Relaxed surfaces of SnF4SiO2 (Cmme)

Miller indices refer to the conventional cell with roughly a = 8.1 Å, b = 7.8 Å, c = 9.8 Å. A slab's termination, or an adsorbate's site, needn't be the most stable one. Unless it was free, the lattice is the bulk crystal's, which may come from another functional.

A (001) slab (16 F, 8 O, 4 Si and 4 Sn atoms), relaxed in r2SCAN+rVV10 with the first 12 atoms held:
32
Lattice="5.6568 0 0 -0.3356 5.6468 0 0 0 31.0777" pbc="T T F"
F 3.991 4.235 11.453
O 0.406 0.431 12.565
O 2.255 2.393 12.565
Si 1.33 1.412 13.447
F 2.255 0.54 14.365
F 0.405 2.283 14.365
F 4.916 3.363 16.713
F 3.066 5.107 16.713
Si 3.991 4.235 17.631
O 3.066 3.254 18.513
O 4.915 5.216 18.513
F 1.33 1.412 19.625
F 4.916 3.364 7.142
F 3.066 5.107 7.142
Si 3.991 4.235 8.058
O 3.068 3.256 8.944
O 4.913 5.214 8.944
F 1.33 1.412 10.058
Sn 0 0 10.754
F 4.159 1.412 10.753
Sn 2.661 2.824 10.754
F 1.163 4.235 10.753
Sn 0 0 20.324
F 4.159 1.412 20.324
Sn 2.66 2.823 20.324
F 1.163 4.235 20.324
F 3.991 4.235 21.019
O 0.408 0.433 22.134
O 2.253 2.391 22.134
Si 1.33 1.412 23.02
F 2.255 0.54 23.936
F 0.405 2.283 23.936

A (001) slab (24 F, 12 O, 6 Si and 6 Sn atoms), relaxed in r2SCAN+rVV10 with the first 16 atoms held:
48
Lattice="5.6568 0 0 -0.3356 5.6468 0 0 0 40.6504" pbc="T T F"
F 4.916 3.363 16.713
F 3.066 5.107 16.713
Si 3.991 4.235 17.631
O 3.066 3.254 18.513
O 4.915 5.216 18.513
F 1.33 1.412 19.625
Sn 0 0 20.325
F 4.159 1.412 20.325
Sn 2.661 2.823 20.325
F 1.163 4.235 20.325
F 3.991 4.235 21.026
O 0.406 0.431 22.138
O 2.255 2.393 22.138
Si 1.33 1.412 23.02
F 2.255 0.54 23.938
F 0.405 2.283 23.938
F 4.916 3.364 7.131
F 3.066 5.107 7.131
Si 3.991 4.235 8.047
O 3.068 3.256 8.933
O 4.914 5.214 8.933
F 1.33 1.412 10.048
Sn 0 0 10.743
F 4.159 1.412 10.743
Sn 2.661 2.824 10.743
F 1.163 4.235 10.743
F 3.991 4.235 11.44
O 0.407 0.431 12.554
O 2.254 2.392 12.554
Si 1.33 1.412 13.437
F 2.255 0.541 14.354
F 0.406 2.283 14.354
F 4.915 3.364 26.296
F 3.067 5.106 26.296
Si 3.991 4.235 27.214
O 3.067 3.255 28.097
O 4.915 5.215 28.097
F 1.33 1.412 29.211
Sn 0 0 29.907
F 4.159 1.412 29.908
Sn 2.66 2.823 29.907
F 1.163 4.235 29.908
F 3.991 4.235 30.602
O 0.408 0.433 31.718
O 2.253 2.391 31.718
Si 1.33 1.412 32.603
F 2.255 0.54 33.52
F 0.405 2.283 33.52
